Relaxed crystal structures

TaCoB2 (Pnma), no spin, relaxed in r2SCAN:
{"group": "Pnma", "cell": {"a": 5.902, "b": 3.141, "c": 8.107}, "sites": [["Ta", "4c", 0.8627, 0.25, 0.1325], ["Co", "4c", 0.4919, 0.75, 0.1137], ["B", "4c", 0.1642, 0.75, 0.1708], ["B", "4c", 0.268, 0.25, 0.0753]]}

TaNiIr2 (P4/mmm), relaxed in r2SCAN:
{"group": "P4/mmm", "cell": {"a": 3.893, "c": 3.709}, "sites": [["Ta", "1a", 0, 0, 0], ["Ni", "1c", 0.5, 0.5, 0], ["Ir", "2e", 0, 0.5, 0.5]]}

WNiIr2 (P4/mmm), relaxed in r2SCAN:
{"group": "P4/mmm", "cell": {"a": 3.855, "c": 3.69}, "sites": [["W", "1a", 0, 0, 0], ["Ni", "1c", 0.5, 0.5, 0], ["Ir", "2e", 0, 0.5, 0.5]]}

TaNiIr2 (Ama2), relaxed in r2SCAN:
{"group": "Ama2", "cell": {"a": 4.391, "b": 9.485, "c": 5.393}, "sites": [["Ta", "4b", 0.25, 0.3325, 0], ["Ir", "4b", 0.25, 0.8378, 0.0132], ["Ni", "4b", 0.25, 0.0792, 0.2539], ["Ir", "4b", 0.25, 0.0801, 0.7594]]}

TaNiIr2 (P4/mmm), relaxed in r2SCAN:
{"group": "P4/mmm", "cell": {"a": 3.854, "c": 7.529}, "sites": [["Ta", "2g", 0, 0, 0.2574], ["Ir", "2h", 0.5, 0.5, 0.2634], ["Ir", "2f", 0, 0.5, 0], ["Ni", "2e", 0, 0.5, 0.5]]}

TaNiIr2 (Cmcm), relaxed in r2SCAN:
{"group": "Cmcm", "cell": {"a": 5.464, "b": 9.375, "c": 8.787}, "sites": [["Ta", "4a", 0, 0, 0], ["Ta", "4c", 0, 0.3345, 0.25], ["Ir", "4b", 0, 0.5, 0], ["Ir", "8d", 0.25, 0.25, 0], ["Ir", "4c", 0, 0.8316, 0.25], ["Ni", "8g", 0.2625, 0.0861, 0.25]]}

TaNiIr2 (Pmma), relaxed in r2SCAN:
{"group": "Pmma", "cell": {"a": 4.379, "b": 5.484, "c": 9.318}, "sites": [["Ta", "2e", 0.25, 0, 0.3248], ["Ta", "2f", 0.25, 0.5, 0.8417], ["Ir", "2e", 0.25, 0, 0.8485], ["Ir", "2f", 0.25, 0.5, 0.3273], ["Ni", "4k", 0.25, 0.2491, 0.077], ["Ir", "4k", 0.25, 0.2532, 0.5855]]}

WNiIr2 (Pmma), relaxed in r2SCAN:
{"group": "Pmma", "cell": {"a": 4.329, "b": 5.45, "c": 9.212}, "sites": [["W", "2e", 0.25, 0, 0.3237], ["W", "2f", 0.25, 0.5, 0.8461], ["Ir", "2e", 0.25, 0, 0.8462], ["Ir", "2f", 0.25, 0.5, 0.3246], ["Ni", "4k", 0.25, 0.262, 0.0788], ["Ir", "4k", 0.25, 0.2505, 0.5867]]}
